Relaxed crystal structures

SrYSnSb3 (P4mm), relaxed in r2SCAN:
{"group": "P4mm", "cell": {"a": 4.113, "c": 10.548}, "sites": [["Sr", "1a", 0, 0, 0], ["Y", "1a", 0, 0, 0.3632], ["Sn", "1a", 0, 0, 0.6736], ["Sb", "1b", 0.5, 0.5, 0.1902], ["Sb", "1b", 0.5, 0.5, 0.467], ["Sb", "1b", 0.5, 0.5, 0.7948]]}

SrYSnSb3 (Cmcm), relaxed in r2SCAN:
{"group": "Cmcm", "cell": {"a": 4.426, "b": 15.218, "c": 11.795}, "sites": [["Sr", "4c", 0, 0.765, 0.25], ["Y", "4a", 0, 0, 0], ["Sn", "4c", 0, 0.4698, 0.25], ["Sb", "4c", 0, 0.0892, 0.25], ["Sb", "8f", 0, 0.3587, 0.0614]]}

SrSnSb2 (C2/m), no spin, relaxed in r2SCAN:
{"group": "C2/m", "cell": {"a": 26.377, "b": 4.261, "c": 4.842, "beta": 91.76}, "sites": [["Sn", "4i", 0.0302, 0, 0.255], ["Sb", "4i", 0.6016, 0, 0.2677], ["Sr", "4i", 0.1505, 0, 0.776], ["Sb", "4i", 0.2442, 0, 0.2985]]}

SrYSnSb3 (P3m1), relaxed in r2SCAN:
{"group": "P3m1", "cell": {"a": 4.492, "c": 33.483}, "sites": [["Sn", "1a", 0, 0, 0], ["Sb", "1b", "1/3", "2/3", 0.0423], ["Sr", "1c", "2/3", "1/3", 0.1084], ["Sb", "1a", 0, 0, 0.1705], ["Sn", "1b", "1/3", "2/3", 0.2146], ["Sn", "1c", "2/3", "1/3", 0.2802], ["Sb", "1a", 0, 0, 0.3227], ["Sr", "1b", "1/3", "2/3", 0.391], ["Sb", "1c", "2/3", "1/3", 0.4502], ["Y", "1a", 0, 0, 0.5003], ["Sb", "1b", "1/3", "2/3", 0.5545], ["Y", "1c", "2/3", "1/3", 0.6064], ["Sb", "1a", 0, 0, 0.659], ["Y", "1b", "1/3", "2/3", 0.712], ["Sb", "1c", "2/3", "1/3", 0.7634], ["Sr", "1a", 0, 0, 0.8195], ["Sb", "1b", "1/3", "2/3", 0.8937], ["Sb", "1c", "2/3", "1/3", 0.9347]]}

SrYSnSb3 (P-3m1), relaxed in r2SCAN:
{"group": "P-3m1", "cell": {"a": 4.426, "c": 22.569}, "sites": [["Sb", "1a", 0, 0, 0], ["Y", "2d", "1/3", "2/3", 0.0803], ["Sb", "2d", "2/3", "1/3", 0.1566], ["Sr", "2c", 0, 0, 0.2462], ["Sb", "2d", "1/3", "2/3", 0.3506], ["Sn", "2d", "2/3", "1/3", 0.4195], ["Sb", "1b", 0, 0, 0.5]]}

SrYSnSb3 (P-3m1), relaxed in r2SCAN:
{"group": "P-3m1", "cell": {"a": 4.453, "c": 45.254}, "sites": [["Sn", "2d", "2/3", "1/3", 0.0249], ["Sb", "2c", 0, 0, 0.0569], ["Sr", "2d", "1/3", "2/3", 0.1074], ["Sb", "2d", "2/3", "1/3", 0.1519], ["Y", "2c", 0, 0, 0.1896], ["Sb", "2d", "1/3", "2/3", 0.2295], ["Y", "2d", "2/3", "1/3", 0.2693], ["Sb", "2c", 0, 0, 0.3071], ["Sr", "2d", "1/3", "2/3", 0.3514], ["Sb", "2d", "2/3", "1/3", 0.4022], ["Sn", "2c", 0, 0, 0.4341], ["Sb", "2d", "1/3", "2/3", 0.4838]]}

SrYSnSb3 (P21/m), relaxed in r2SCAN:
{"group": "P2_1/m", "cell": {"a": 7.776, "b": 4.474, "c": 24.255, "beta": 104.37}, "sites": [["Sb", "2e", 0.1233, 0.25, 0.0064], ["Sn", "2e", 0.1287, 0.25, 0.1251], ["Sn", "2e", 0.5903, 0.75, 0.0917], ["Sb", "2e", 0.7958, 0.25, 0.1582], ["Sb", "2e", 0.3505, 0.75, 0.172], ["Sr", "2e", 0.5769, 0.25, 0.2721], ["Sr", "2e", 0.0639, 0.75, 0.2661], ["Sb", "2e", 0.2959, 0.25, 0.3494], ["Sb", "2e", 0.8056, 0.75, 0.3522], ["Y", "2e", 0.0272, 0.25, 0.4249], ["Y", "2e", 0.5216, 0.75, 0.4231], ["Sb", "2e", 0.7477, 0.25, 0.4993]]}

SrYSnSb3 (Pm), relaxed in r2SCAN:
{"group": "Pm", "cell": {"a": 4.65, "b": 4.293, "c": 117.539, "beta": 87.67}, "sites": [["Sb", "1a", 0.285, 0, 0], ["Sb", "1b", 0.8749, 0.5, -0.0007], ["Sr", "1b", 0.3571, 0.5, 0.023], ["Sb", "1a", 0.8466, 0, 0.0332], ["Sn", "1b", 0.8023, 0.5, 0.0496], ["Sn", "1b", 0.2861, 0.5, 0.064], ["Sb", "1a", 0.2703, 0, 0.0798], ["Sr", "1b", 0.7583, 0.5, 0.0915], ["Sb", "1b", 0.2311, 0.5, 0.1128], ["Sb", "1a", 0.8119, 0, 0.115], ["Sr", "1a", 0.2845, 0, 0.1364], ["Sb", "1b", 0.7729, 0.5, 0.1481], ["Sn", "1a", 0.7572, 0, 0.164], ["Sn", "1a", 0.2425, 0, 0.1783], ["Sb", "1b", 0.227, 0.5, 0.1941], ["Sr", "1a", 0.7153, 0, 0.2059], ["Sb", "1a", 0.188, 0, 0.2272], ["Sb", "1b", 0.7687, 0.5, 0.2294], ["Sr", "1b", 0.2414, 0.5, 0.2508], ["Sb", "1a", 0.7298, 0, 0.2625], ["Sn", "1b", 0.7141, 0.5, 0.2784], ["Sn", "1b", 0.1995, 0.5, 0.2927], ["Sb", "1a", 0.1839, 0, 0.3085], ["Sr", "1b", 0.6722, 0.5, 0.3202], ["Sb", "1b", 0.1449, 0.5, 0.3416], ["Sb", "1a", 0.7256, 0, 0.3438], ["Sr", "1a", 0.1983, 0, 0.3651], ["Sb", "1b", 0.6866, 0.5, 0.3769], ["Sn", "1a", 0.6709, 0, 0.3927], ["Sn", "1a", 0.1563, 0, 0.407], ["Sb", "1b", 0.1406, 0.5, 0.4229], ["Sr", "1a", 0.6289, 0, 0.4346], ["Sb", "1a", 0.1016, 0, 0.456], ["Sb", "1b", 0.6823, 0.5, 0.4582], ["Sr", "1b", 0.1549, 0.5, 0.4795], ["Sb", "1a", 0.6432, 0, 0.4912], ["Sn", "1b", 0.6277, 0.5, 0.5071], ["Sn", "1b", 0.1131, 0.5, 0.5214], ["Sb", "1a", 0.097, 0, 0.5373], ["Sr", "1b", 0.5854, 0.5, 0.549], ["Sb", "1b", 0.058, 0.5, 0.5704], ["Sb", "1a", 0.6388, 0, 0.5726], ["Sr", "1a", 0.1112, 0, 0.5939], ["Sb", "1b", 0.5995, 0.5, 0.6053], ["Sn", "1a", 0.5903, 0, 0.6212], ["Sn", "1a", 0.0763, 0, 0.6361], ["Sb", "1b", 0.0638, 0.5, 0.654], ["Sr", "1a", 0.5593, 0, 0.6581], ["Y", "1b", 0.0308, 0.5, 0.6852], ["Sb", "1a", 0.531, 0, 0.6851], ["Y", "1a", 0.5039, 0, 0.7115], ["Sb", "1b", 0.0044, 0.5, 0.7111], ["Y", "1b", -0.0228, 0.5, 0.7376], ["Sb", "1a", 0.4772, 0, 0.7375], ["Y", "1a", 0.4503, 0, 0.7639], ["Sb", "1b", -0.0496, 0.5, 0.7638], ["Y", "1b", -0.0766, 0.5, 0.7901], ["Sb", "1a", 0.4234, 0, 0.7901], ["Y", "1a", 0.3965, 0, 0.8164], ["Sb", "1b", -0.1035, 0.5, 0.8164], ["Y", "1b", -0.1304, 0.5, 0.8427], ["Sb", "1a", 0.3696, 0, 0.8427], ["Y", "1a", 0.3428, 0, 0.8689], ["Sb", "1b", -0.1573, 0.5, 0.869], ["Y", "1b", -0.1842, 0.5, 0.8952], ["Sb", "1a", 0.3152, 0, 0.8953], ["Y", "1a", 0.2883, 0, 0.9215], ["Sb", "1b", -0.2123, 0.5, 0.9216], ["Y", "1b", -0.2406, 0.5, 0.9476], ["Sb", "1a", 0.259, 0, 0.9479], ["Y", "1a", 1.1845, 0, 0.974], ["Sb", "1b", 0.6769, 0.5, 0.9744]]}

SrYSnSb3 (P3m1), relaxed in r2SCAN:
{"group": "P3m1", "cell": {"a": 4.445, "c": 45.439}, "sites": [["Sn", "1c", "2/3", "1/3", 0.025], ["Sb", "1a", 0, 0, 0.0568], ["Sr", "1b", "1/3", "2/3", 0.1075], ["Sb", "1c", "2/3", "1/3", 0.1521], ["Y", "1a", 0, 0, 0.1909], ["Sb", "1b", "1/3", "2/3", 0.2299], ["Sr", "1c", "2/3", "1/3", 0.2742], ["Sb", "1a", 0, 0, 0.3252], ["Sn", "1b", "1/3", "2/3", 0.3568], ["Sb", "1c", "2/3", "1/3", 0.4066], ["Sb", "1a", 0, 0, 0.439], ["Sn", "1b", "1/3", "2/3", 0.4887], ["Sb", "1c", "2/3", "1/3", 0.5205], ["Sr", "1a", 0, 0, 0.5712], ["Sb", "1b", "1/3", "2/3", 0.6153], ["Y", "1c", "2/3", "1/3", 0.6528], ["Sb", "1a", 0, 0, 0.693], ["Y", "1b", "1/3", "2/3", 0.7319], ["Sb", "1c", "2/3", "1/3", 0.7707], ["Y", "1a", 0, 0, 0.8109], ["Sb", "1b", "1/3", "2/3", 0.8483], ["Sr", "1c", "2/3", "1/3", 0.8927], ["Sb", "1a", 0, 0, 0.9431], ["Sn", "1b", "1/3", "2/3", 0.975]]}

SrYSnSb3 (R-3m), relaxed in r2SCAN:
{"group": "R-3m", "cell": {"a": 4.441, "c": 136.829}, "sites": [["Sn", "6c", 0, 0, 0.3414], ["Sb", "6c", 0, 0, 0.0189], ["Sr", "6c", 0, 0, 0.3694], ["Sb", "6c", 0, 0, 0.7174], ["Y", "6c", 0, 0, 0.0633], ["Sb", "6c", 0, 0, 0.4099], ["Y", "6c", 0, 0, 0.7564], ["Sb", "6c", 0, 0, 0.1023], ["Sr", "6c", 0, 0, 0.4502], ["Sb", "6c", 0, 0, 0.8009], ["Sn", "6c", 0, 0, 0.4783], ["Sb", "6c", 0, 0, 0.1613]]}

SrYSnSb3 (P-3m1), relaxed in r2SCAN:
{"group": "P-3m1", "cell": {"a": 4.454, "c": 90.458}, "sites": [["Sn", "2d", "2/3", "1/3", 0.0124], ["Sb", "2c", 0, 0, 0.0284], ["Sr", "2d", "1/3", "2/3", 0.0536], ["Sb", "2d", "2/3", "1/3", 0.076], ["Y", "2c", 0, 0, 0.0948], ["Sb", "2d", "1/3", "2/3", 0.1148], ["Y", "2d", "2/3", "1/3", 0.1347], ["Sb", "2c", 0, 0, 0.1536], ["Sr", "2d", "1/3", "2/3", 0.176], ["Sb", "2d", "2/3", "1/3", 0.2011], ["Sn", "2c", 0, 0, 0.2171], ["Sn", "2d", "1/3", "2/3", 0.242], ["Sb", "2d", "2/3", "1/3", 0.258], ["Sr", "2c", 0, 0, 0.2831], ["Sb", "2d", "1/3", "2/3", 0.3055], ["Y", "2d", "2/3", "1/3", 0.3244], ["Sb", "2c", 0, 0, 0.3443], ["Y", "2d", "1/3", "2/3", 0.3643], ["Sb", "2d", "2/3", "1/3", 0.3831], ["Sr", "2c", 0, 0, 0.4055], ["Sb", "2d", "1/3", "2/3", 0.4306], ["Sn", "2d", "2/3", "1/3", 0.4466], ["Sb", "2c", 0, 0, 0.4714], ["Sb", "2d", "1/3", "2/3", 0.4876]]}

SrYSnSb3 (P-3m1), relaxed in r2SCAN+rVV10:
{"group": "P-3m1", "cell": {"a": 4.432, "c": 44.879}, "sites": [["Sn", "2d", "2/3", "1/3", 0.0244], ["Sb", "2c", 0, 0, 0.0567], ["Sr", "2d", "1/3", "2/3", 0.1069], ["Sb", "2d", "2/3", "1/3", 0.1517], ["Y", "2c", 0, 0, 0.1896], ["Sb", "2d", "1/3", "2/3", 0.2296], ["Y", "2d", "2/3", "1/3", 0.2697], ["Sb", "2c", 0, 0, 0.3076], ["Sr", "2d", "1/3", "2/3", 0.3522], ["Sb", "2d", "2/3", "1/3", 0.4028], ["Sn", "2c", 0, 0, 0.435], ["Sb", "2d", "1/3", "2/3", 0.4836]]}
